Relaxed structures from a DFT study of CHNH adsorbed on Si-terminated HfSi(210) (axes b < c < a)

They can include metastable forms and reference structures, such as a clean host or a free molecule. Learned potentials proposed many of the starting structures, and made any amorphous part.

A slab (CH2Hf24NSi24), relaxed in rev-vdW-DF2 with the first 20 atoms held:
52
Lattice="11.48 0 0 -4.7718 9.3161 0 0 0 22.5" pbc="T T F"
Si 0.788 1.233 6
Si 4.815 4.577 6
Si -1.598 5.891 6
Si 2.429 9.235 6
Hf 9.566 1.217 6.156
Hf 3.223 2.393 6.156
Hf 7.18 5.875 6.156
Hf 0.837 7.051 6.156
Hf 6.514 2.595 6.669
Hf 0.172 3.771 6.669
Hf 4.129 7.253 6.669
Hf -2.214 8.428 6.669
Si 4.923 0.411 6.825
Si 8.95 3.754 6.825
Si 2.537 5.069 6.825
Si 6.564 8.412 6.825
Si 2.329 3.303 8.543
Si 7.395 4.618 8.543
Si -0.057 7.961 8.543
Si 5.009 9.276 8.543
Hf 4.688 4.631 8.748
Hf 2.301 9.27 8.742
Hf 0.737 1.113 8.768
Hf -1.653 5.765 8.768
Hf 4.025 1.321 9.236
Hf 9.179 2.481 9.234
Hf 1.64 6 9.238
Si 6.453 2.523 9.33
Hf 6.778 7.131 9.332
Si 0.074 3.765 9.352
Si 4.06 7.197 9.386
Si -2.319 8.405 9.366
Hf 2.234 3.344 11.178
Si 4.908 3.254 11.197
Hf -0.116 8.002 11.181
Hf 4.937 9.29 11.153
Hf 7.331 4.52 11.259
Si 2.585 7.99 11.349
Si -0.155 2.12 11.35
Si -2.514 6.77 11.358
Hf 1.639 0.188 11.616
Hf 6.751 1.251 11.602
Hf -0.775 4.78 11.634
Hf 4.461 5.89 11.705
Si 4.042 1.192 12.08
Si 9.036 2.575 12.062
Si 1.645 5.854 12.062
Si 6.678 7.51 12.121
N 6.226 5.014 13.089
C 6.019 6.354 13.404
H 5.868 4.336 13.771
H 5.729 6.645 14.421

A slab (CH2Hf24NSi24), relaxed in rev-vdW-DF2 with the first 20 atoms held:
52
Lattice="11.48 0 0 -4.7718 9.3161 0 0 0 22.5" pbc="T T F"
Si 0.788 1.233 6
Si 4.815 4.577 6
Si -1.598 5.891 6
Si 2.429 9.235 6
Hf 9.566 1.217 6.156
Hf 3.223 2.393 6.156
Hf 7.18 5.875 6.156
Hf 0.837 7.051 6.156
Hf 6.514 2.595 6.669
Hf 0.172 3.771 6.669
Hf 4.129 7.253 6.669
Hf -2.214 8.428 6.669
Si 4.923 0.411 6.825
Si 8.95 3.754 6.825
Si 2.537 5.069 6.825
Si 6.564 8.412 6.825
Si 2.329 3.303 8.543
Si 7.395 4.618 8.543
Si -0.057 7.961 8.543
Si 5.009 9.276 8.543
Hf 4.687 4.615 8.737
Hf 0.739 1.108 8.755
Hf -1.643 5.766 8.764
Hf 2.299 9.265 8.771
Hf 4.027 1.341 9.233
Hf 9.178 2.485 9.25
Hf 6.791 7.14 9.245
Si 6.459 2.522 9.348
Si 0.074 3.758 9.344
Hf 1.653 5.986 9.251
Si -2.312 8.42 9.342
Si 4.076 7.197 9.381
Si 4.985 3.287 11.242
Hf 2.253 3.394 11.201
Hf 7.388 4.535 11.188
Hf -0.162 8.053 11.187
Hf 4.996 9.202 11.189
Si -0.139 2.091 11.336
Si 2.58 7.999 11.347
Si -2.524 6.756 11.355
Hf 1.605 0.102 11.621
Hf 6.744 1.246 11.629
Hf -0.842 4.729 11.604
Hf 4.38 5.883 11.753
Si 3.997 1.222 12.062
Si 9.034 2.537 12.074
Si 1.458 5.955 12.061
Si 6.693 7.225 12.056
C 2.72 4.907 13.108
H 2.375 3.91 13.492
N 3.746 5.538 13.761
H 4.171 5.042 14.547

A slab (CH2Hf24NSi24), relaxed in rev-vdW-DF2 with the first 20 atoms held:
52
Lattice="11.48 0 0 -4.7718 9.3161 0 0 0 22.5" pbc="T T F"
Si 0.788 1.233 6
Si 4.815 4.577 6
Si -1.598 5.891 6
Si 2.429 9.235 6
Hf 9.566 1.217 6.156
Hf 3.223 2.393 6.156
Hf 7.18 5.875 6.156
Hf 0.837 7.051 6.156
Hf 6.514 2.595 6.669
Hf 0.172 3.771 6.669
Hf 4.129 7.253 6.669
Hf -2.214 8.428 6.669
Si 4.923 0.411 6.825
Si 8.95 3.754 6.825
Si 2.537 5.069 6.825
Si 6.564 8.412 6.825
Si 2.329 3.303 8.543
Si 7.395 4.618 8.543
Si -0.057 7.961 8.543
Si 5.009 9.276 8.543
Hf -1.629 5.758 8.742
Hf 0.739 1.104 8.753
Hf 4.689 4.606 8.759
Hf 2.296 9.271 8.758
Hf 4.028 1.345 9.232
Hf 9.174 2.482 9.241
Hf 6.788 7.154 9.227
Hf 1.629 5.982 9.291
Si 4.064 7.178 9.342
Si -2.315 8.424 9.335
Si 6.449 2.518 9.357
Si 0.082 3.747 9.375
Si -2.624 6.742 11.145
Hf 2.247 3.283 11.19
Hf 7.374 4.507 11.182
Si 2.624 7.965 11.246
Hf 5.003 9.192 11.181
Hf -0.132 7.888 11.279
Si -0.148 2.064 11.367
Si 4.961 3.291 11.351
Hf 1.586 0.086 11.617
Hf 6.758 1.219 11.613
Hf 4.448 5.893 11.597
Hf -0.838 4.758 11.7
Si 4.005 1.139 12.039
Si 9.038 2.534 12.07
Si 1.838 5.758 12.109
Si 6.68 7.23 12.076
N -0.54 6.404 13.124
C 0.774 6.868 13.213
H -1.218 6.808 13.782
H 1.1 7.434 14.094

A slab (CH2Hf24NSi24), relaxed in rev-vdW-DF2 with the first 20 atoms held:
52
Lattice="11.48 0 0 -4.7718 9.3161 0 0 0 22.5" pbc="T T F"
Si 0.788 1.233 6
Si 4.815 4.577 6
Si -1.598 5.891 6
Si 2.429 9.235 6
Hf 9.566 1.217 6.156
Hf 3.223 2.393 6.156
Hf 7.18 5.875 6.156
Hf 0.837 7.051 6.156
Hf 6.514 2.595 6.669
Hf 0.172 3.771 6.669
Hf 4.129 7.253 6.669
Hf -2.214 8.428 6.669
Si 4.923 0.411 6.825
Si 8.95 3.754 6.825
Si 2.537 5.069 6.825
Si 6.564 8.412 6.825
Si 2.329 3.303 8.543
Si 7.395 4.618 8.543
Si -0.057 7.961 8.543
Si 5.009 9.276 8.543
Hf 4.689 4.613 8.748
Hf 2.302 9.268 8.75
Hf 0.731 1.111 8.771
Hf -1.645 5.763 8.754
Hf 4.034 1.341 9.243
Hf 9.188 2.489 9.238
Hf 1.638 5.997 9.25
Hf 6.793 7.143 9.235
Si 6.459 2.517 9.349
Si 4.069 7.175 9.346
Si -2.308 8.439 9.329
Si 0.093 3.768 9.379
Hf 2.267 3.347 11.189
Si -2.55 6.838 11.187
Hf -0.122 8.015 11.179
Hf 5.023 9.148 11.177
Si 4.98 3.331 11.332
Hf 7.475 4.503 11.266
Si -0.112 2.094 11.386
Si 2.591 7.971 11.35
Hf 1.601 0.101 11.623
Hf 6.722 1.218 11.604
Hf 4.378 5.901 11.614
Hf -0.838 4.784 11.78
Si 9.058 2.338 11.97
Si 3.995 1.203 12.065
Si 1.645 5.857 12.062
Si 6.688 7.206 12.063
C 8.782 4.61 13.16
H 7.821 4.492 13.716
N -1.577 4.892 13.791
H -1.524 4.951 14.808

A slab (CH2Hf24NSi24), relaxed in rev-vdW-DF2 with the first 20 atoms held:
52
Lattice="11.48 0 0 -4.7718 9.3161 0 0 0 22.5" pbc="T T F"
Si 0.788 1.233 6
Si 4.815 4.577 6
Si -1.598 5.891 6
Si 2.429 9.235 6
Hf 9.566 1.217 6.156
Hf 3.223 2.393 6.156
Hf 7.18 5.875 6.156
Hf 0.837 7.051 6.156
Hf 6.514 2.595 6.669
Hf 0.172 3.771 6.669
Hf 4.129 7.253 6.669
Hf -2.214 8.428 6.669
Si 4.923 0.411 6.825
Si 8.95 3.754 6.825
Si 2.537 5.069 6.825
Si 6.564 8.412 6.825
Si 2.329 3.303 8.543
Si 7.395 4.618 8.543
Si -0.057 7.961 8.543
Si 5.009 9.276 8.543
Hf 2.3 9.268 8.746
Hf 0.763 1.088 8.764
Hf 4.684 4.608 8.759
Hf -1.645 5.764 8.783
Hf 4.031 1.341 9.242
Hf 9.143 2.485 9.198
Hf 1.634 5.996 9.248
Hf 6.802 7.137 9.241
Si 6.442 2.527 9.348
Si 4.064 7.175 9.332
Si 0.072 3.765 9.358
Si -2.296 8.413 9.386
Si -0.281 1.977 11.1
Hf 7.406 4.539 11.185
Hf -0.12 8.001 11.194
Hf 4.959 9.137 11.164
Hf 2.247 3.349 11.269
Si 2.58 8.019 11.322
Si 4.978 3.344 11.352
Si -2.482 6.729 11.4
Hf 6.766 1.253 11.607
Hf 4.397 5.935 11.62
Hf 1.586 0.211 11.674
Hf -0.685 4.68 11.717
Si 4.086 1.19 12.016
Si 9.038 2.534 12.048
Si 1.688 5.983 12.053
Si 6.705 7.224 12.063
C 0.916 2.105 12.735
N 0.688 3.445 13.048
H 1.092 1.388 13.594
H 1.067 3.746 13.955
